Relaxed structures: I4/mmm Na2HgO2(001) on C2/c BiVO4(010)

5 cells of Na2HgO2(001) on 2 of BiVO4(010), with [2-10] along [100]; the film is strained by −3.4% and −3.5% in the plane and +0.8% along its normal. The learned potential PET-MAD placed the film on the substrate, for up to three pairs of terminations. DFT then relaxed up to 6 Å on each side of the interface, with the rest of the substrate held and the rest of the film rigid, and the same atoms of each slab alone.

The interface (16 Bi, 15 Hg, 30 Na, 94 O and 16 V atoms), relaxed in r2SCAN+rVV10:
171
Lattice="-5.1087 5.1177 0 -5.112 -5.1177 0 0 0 56" pbc="T T F"
O -4.595 -1.139 6.83
O -8.204 1.145 6.825
O -3.094 1.145 6.825
O -4.593 3.979 6.83
Bi -6.381 -2.555 7.801
V -8.945 0.001 7.768
V -3.835 0.001 7.768
Bi -6.38 2.562 7.801
O -5.147 -4.286 8.673
O -7.616 -0.827 8.654
O -2.506 -0.827 8.654
O -5.145 0.831 8.673
O -5.132 -1.796 9.606
O -7.636 1.801 9.613
O -2.525 1.801 9.613
O -5.131 3.321 9.606
V -3.833 -2.56 10.508
Bi -6.386 -0.001 10.511
Bi -1.275 -0.001 10.511
V -3.831 2.557 10.508
O -8.263 -1.323 11.448
O -3.153 -1.323 11.448
O -4.519 -3.791 11.454
O -4.517 1.327 11.454
O -5.676 -1.288 12.556
O -7.1 1.288 12.556
O -1.99 1.288 12.556
O -5.674 3.829 12.556
V -6.389 -2.559 13.478
Bi -8.943 0 13.473
Bi -3.833 0 13.473
V -6.387 2.559 13.478
O -5.112 -3.282 14.394
O -7.666 -1.835 14.394
O -2.555 -1.835 14.394
O -5.11 1.835 14.394
O -5.111 -0.724 15.433
O -7.665 0.723 15.433
O -2.555 0.723 15.433
O -5.109 4.394 15.433
V -6.388 0 16.349
V -1.278 0 16.349
Bi -3.834 -2.559 16.354
Bi -3.832 2.559 16.354
O -5.676 -3.847 17.271
O -7.101 -1.271 17.271
O -1.991 -1.271 17.271
O -5.675 1.271 17.271
O -4.546 -1.271 18.338
O -8.23 1.271 18.338
O -3.12 1.271 18.338
O -4.544 3.847 18.338
Bi -6.389 -2.559 19.255
V -8.943 0 19.26
V -3.833 0 19.26
Bi -6.387 2.559 19.255
O -5.112 -4.394 20.176
O -7.666 -0.724 20.176
O -2.556 -0.723 20.176
O -5.11 0.723 20.176
O -5.111 -1.835 21.215
O -7.665 1.835 21.215
O -2.555 1.835 21.215
O -5.109 3.282 21.215
V -3.834 -2.559 22.131
Bi -6.388 0 22.136
Bi -1.278 0 22.136
V -3.832 2.559 22.131
O -4.547 -3.829 23.053
O -8.231 -1.288 23.053
O -3.12 -1.288 23.053
O -4.545 1.288 23.053
O -7.083 1.324 24.144
O -5.696 3.793 24.145
O -5.707 -1.311 24.196
O -1.962 1.312 24.195
Bi -3.831 0.006 25.048
V -6.391 -2.557 25.135
Bi -8.943 0.002 25.051
V -6.39 2.559 25.085
O -5.064 -3.304 26.029
O -7.712 -1.802 26.03
O -2.574 -1.778 25.987
O -5.09 1.793 25.987
O -7.736 0.832 26.908
O -5.03 4.305 26.932
O -5.113 -0.818 27.008
O -2.548 0.834 26.994
Bi -3.816 -2.517 27.781
V -6.501 -0.046 27.836
V -1.169 0.07 27.841
Bi -3.853 2.532 27.789
O -5.482 -3.886 28.778
O -7.319 -1.19 28.776
O -1.84 -1.05 28.844
O -5.844 1.087 28.835
Na -6.408 2.631 30.849
Na -5.457 -0.385 30.949
Na -2.244 0.527 30.951
Na -4.453 -3.574 31.072
Na -8.366 -1.396 31.058
O -3.415 -1.476 31.322
O -4.289 1.625 31.294
O -7.443 0.658 31.527
O -5.37 4.603 31.538
O -6.41 -2.487 31.559
Hg -3.384 -1.466 33.307
Hg -4.325 1.631 33.282
Hg -6.412 -2.477 33.52
Hg -7.432 0.632 33.493
Hg -5.388 4.647 33.502
O -3.343 -1.453 35.301
O -4.371 1.632 35.277
O -6.413 -2.469 35.496
O -7.43 0.596 35.471
O -5.394 4.7 35.479
Na -4.365 -3.489 35.827
Na -8.461 -1.452 35.824
Na -5.374 -0.414 35.79
Na -2.341 0.594 35.792
Na -6.411 2.646 35.793
Na -6.414 -2.469 37.761
Na -3.347 -1.446 37.761
Na -7.435 0.601 37.761
Na -4.368 1.625 37.761
Na -5.389 4.696 37.761
O -4.37 -3.492 38.15
O -8.457 -1.445 38.15
O -5.391 -0.422 38.15
O -2.324 0.602 38.15
O -6.412 2.649 38.15
Hg -4.369 -3.491 40.148
Hg -8.457 -1.444 40.148
Hg -5.391 -0.42 40.148
Hg -2.324 0.603 40.148
Hg -6.412 2.65 40.148
O -4.37 -3.493 42.147
O -8.458 -1.446 42.147
O -5.391 -0.422 42.147
O -2.324 0.601 42.147
O -6.412 2.649 42.147
Na -6.414 -2.469 42.535
Na -3.347 -1.446 42.535
Na -7.435 0.601 42.535
Na -4.368 1.625 42.535
Na -5.389 4.696 42.535
Na -4.37 -3.493 44.472
Na -8.457 -1.446 44.472
Na -5.391 -0.422 44.472
Na -2.324 0.601 44.472
Na -6.412 2.649 44.472
O -6.415 -2.468 44.849
O -3.349 -1.445 44.849
O -7.436 0.602 44.849
O -4.37 1.626 44.849
O -5.391 4.696 44.849
Hg -6.408 -2.469 46.835
Hg -3.342 -1.446 46.835
Hg -7.429 0.601 46.835
Hg -4.363 1.625 46.835
Hg -5.384 4.696 46.835
O -6.407 -2.468 48.83
O -3.34 -1.444 48.83
O -7.428 0.603 48.83
O -4.361 1.626 48.83
O -5.382 4.697 48.83
Na -4.365 -3.492 49.176
Na -8.452 -1.445 49.176
Na -5.386 -0.421 49.176
Na -2.319 0.602 49.176
Na -6.407 2.649 49.176

The strained slab of I4/mmm Na2HgO2(001) alone (15 Hg, 30 Na and 30 O atoms), relaxed in r2SCAN+rVV10:
75
Lattice="-5.1087 5.1177 0 -5.112 -5.1177 0 0 0 32" pbc="T T F"
Na -4.37 -3.485 6.949
Na -8.458 -1.438 6.949
Na -5.391 -0.414 6.949
Na -2.325 0.609 6.949
Na -6.412 2.657 6.949
O -6.414 -2.461 7.311
O -3.347 -1.438 7.311
O -7.435 0.609 7.311
O -4.368 1.633 7.311
O -5.389 4.704 7.311
Hg -6.415 -2.461 9.295
Hg -3.349 -1.438 9.295
Hg -7.437 0.609 9.295
Hg -4.37 1.633 9.295
Hg -5.391 4.703 9.295
O -6.417 -2.462 11.274
O -3.35 -1.439 11.274
O -7.438 0.608 11.274
O -4.371 1.632 11.274
O -5.392 4.702 11.274
Na -4.373 -3.486 11.674
Na -8.46 -1.439 11.674
Na -5.394 -0.415 11.674
Na -2.327 0.608 11.674
Na -6.415 2.655 11.674
Na -6.417 -2.462 13.614
Na -3.35 -1.439 13.614
Na -7.438 0.608 13.614
Na -4.371 1.632 13.614
Na -5.392 4.702 13.614
O -4.373 -3.486 14.003
O -8.461 -1.439 14.003
O -5.394 -0.415 14.003
O -2.328 0.608 14.003
O -6.415 2.655 14.003
Hg -4.372 -3.484 16.002
Hg -8.46 -1.437 16.002
Hg -5.394 -0.414 16.002
Hg -2.327 0.61 16.002
Hg -6.415 2.657 16.002
O -4.373 -3.486 18
O -8.461 -1.439 18
O -5.394 -0.415 18
O -2.328 0.608 18
O -6.415 2.655 18
Na -6.417 -2.462 18.388
Na -3.35 -1.439 18.388
Na -7.438 0.608 18.388
Na -4.371 1.632 18.388
Na -5.392 4.702 18.388
Na -4.373 -3.486 20.325
Na -8.461 -1.439 20.325
Na -5.394 -0.415 20.325
Na -2.328 0.608 20.325
Na -6.415 2.655 20.325
O -6.418 -2.462 20.702
O -3.352 -1.438 20.702
O -7.439 0.609 20.702
O -4.373 1.632 20.702
O -5.394 4.703 20.702
Hg -6.411 -2.462 22.688
Hg -3.345 -1.439 22.688
Hg -7.432 0.608 22.688
Hg -4.366 1.632 22.688
Hg -5.387 4.702 22.688
O -6.41 -2.461 24.683
O -3.343 -1.437 24.683
O -7.431 0.61 24.683
O -4.364 1.633 24.683
O -5.385 4.704 24.683
Na -4.368 -3.485 25.029
Na -8.455 -1.438 25.029
Na -5.389 -0.415 25.029
Na -2.322 0.609 25.029
Na -6.41 2.656 25.029

The interface (16 Bi, 15 Hg, 30 Na, 94 O and 16 V atoms), relaxed in r2SCAN+rVV10:
171
Lattice="-5.1087 5.1177 0 -5.112 -5.1177 0 0 0 56" pbc="T T F"
O -4.989 -1.79 6.842
O -7.814 1.825 6.813
O -2.704 1.825 6.813
O -4.987 3.327 6.842
V -3.837 -2.558 7.768
Bi -6.379 -0.02 7.799
Bi -1.269 -0.02 7.799
V -3.836 2.559 7.768
O -4.661 -3.889 8.654
O -8.112 -1.245 8.666
O -3.001 -1.245 8.666
O -4.659 1.229 8.654
O -5.63 -1.258 9.612
O -7.146 1.259 9.611
O -2.035 1.259 9.611
O -5.629 3.86 9.612
V -6.392 -2.56 10.51
Bi -8.941 0.001 10.514
Bi -3.83 0.001 10.514
V -6.391 2.558 10.51
O -5.154 -3.247 11.451
O -7.625 -1.872 11.456
O -2.515 -1.872 11.456
O -5.153 1.871 11.451
O -5.111 -0.724 12.542
O -7.665 0.723 12.542
O -2.555 0.723 12.542
O -5.109 4.394 12.542
Bi -3.834 -2.559 13.463
V -6.388 0 13.458
V -1.278 0 13.458
Bi -3.832 2.559 13.463
O -5.676 -3.847 14.38
O -7.101 -1.271 14.38
O -1.991 -1.271 14.38
O -5.675 1.271 14.38
O -4.546 -1.271 15.448
O -8.23 1.271 15.448
O -3.12 1.271 15.448
O -4.544 3.847 15.448
Bi -6.389 -2.559 16.365
V -8.943 0 16.37
V -3.833 0 16.37
Bi -6.387 2.559 16.365
O -5.112 -4.394 17.286
O -7.666 -0.724 17.286
O -2.556 -0.723 17.286
O -5.11 0.723 17.286
O -5.111 -1.835 18.325
O -7.665 1.835 18.325
O -2.555 1.835 18.325
O -5.109 3.282 18.325
V -3.834 -2.559 19.241
Bi -6.388 0 19.246
Bi -1.278 0 19.246
V -3.832 2.559 19.241
O -4.547 -3.829 20.162
O -8.231 -1.288 20.162
O -3.12 -1.288 20.162
O -4.545 1.288 20.162
O -5.676 -1.288 21.23
O -7.1 1.288 21.23
O -1.99 1.288 21.23
O -5.674 3.829 21.23
Bi -8.943 0 22.147
Bi -3.833 0 22.147
V -6.389 -2.559 22.152
V -6.387 2.559 22.152
O -5.112 -3.282 23.068
O -7.666 -1.835 23.068
O -2.555 -1.835 23.068
O -5.11 1.835 23.068
O -2.513 0.699 24.141
O -5.15 4.419 24.142
O -5.139 -0.687 24.196
O -7.637 0.688 24.195
Bi -3.831 -2.56 25.047
V -6.387 0 25.135
V -1.277 0.001 25.082
Bi -3.83 2.558 25.052
O -5.615 -3.825 25.986
O -7.131 -1.325 26.03
O -2.045 -1.294 25.985
O -5.638 1.323 26.03
O -3.007 1.352 26.921
O -4.647 3.76 26.933
O -4.652 -1.272 27.016
O -8.114 1.266 27.006
Bi -6.348 -2.578 27.788
V -8.877 -0.116 27.847
V -3.888 0.117 27.846
Bi -6.418 2.576 27.79
O -7.718 -0.925 28.782
O -5.04 0.939 28.78
O -4.889 -4.567 28.852
O -2.763 -0.538 28.853
Na -1.243 0.013 30.856
Na -4.253 -0.937 30.959
Na -8.452 0.963 30.96
Na -7.439 -1.945 31.076
Na -5.264 1.975 31.071
O -5.345 -2.983 31.321
O -2.25 -2.107 31.317
O -3.211 1.052 31.541
O -4.381 4.095 31.545
O -6.352 0.014 31.568
Hg -5.34 -3.019 33.307
Hg -2.248 -2.075 33.304
Hg -6.348 0.012 33.529
Hg -3.243 1.035 33.506
Hg -4.343 4.107 33.51
O -5.331 -3.064 35.302
O -2.251 -2.033 35.298
O -6.345 0.01 35.505
O -3.284 1.03 35.483
O -4.295 4.109 35.487
Na -7.363 -2.041 35.836
Na -4.294 -1.03 35.801
Na -1.236 0.01 35.804
Na -8.397 1.051 35.802
Na -5.329 2.062 35.836
Na -5.325 -3.061 37.772
Na -2.258 -2.037 37.772
Na -6.346 0.01 37.772
Na -3.279 1.034 37.772
Na -4.3 4.104 37.772
O -7.369 -2.037 38.16
O -4.302 -1.013 38.16
O -1.236 0.01 38.16
O -8.39 1.034 38.16
O -5.323 2.057 38.16
Hg -7.368 -2.035 40.159
Hg -4.302 -1.012 40.159
Hg -1.235 0.012 40.159
Hg -8.389 1.035 40.159
Hg -5.323 2.059 40.159
O -7.369 -2.037 42.157
O -4.302 -1.013 42.157
O -1.236 0.01 42.157
O -8.39 1.034 42.157
O -5.323 2.057 42.157
Na -5.325 -3.061 42.545
Na -2.258 -2.037 42.545
Na -6.346 0.01 42.545
Na -3.279 1.034 42.545
Na -4.301 4.104 42.545
Na -7.369 -2.037 44.483
Na -4.302 -1.014 44.483
Na -1.236 0.01 44.483
Na -8.39 1.034 44.483
Na -5.323 2.057 44.483
O -5.326 -3.06 44.859
O -2.26 -2.036 44.859
O -6.348 0.011 44.859
O -3.281 1.034 44.859
O -4.302 4.105 44.859
Hg -5.319 -3.061 46.845
Hg -2.253 -2.037 46.845
Hg -6.34 0.01 46.845
Hg -3.274 1.034 46.845
Hg -4.295 4.104 46.845
O -5.318 -3.059 48.84
O -2.251 -2.035 48.84
O -6.339 0.011 48.84
O -3.272 1.035 48.84
O -4.293 4.106 48.84
Na -7.363 -2.036 49.186
Na -4.297 -1.013 49.186
Na -1.23 0.011 49.186
Na -8.384 1.034 49.186
Na -5.318 2.058 49.186
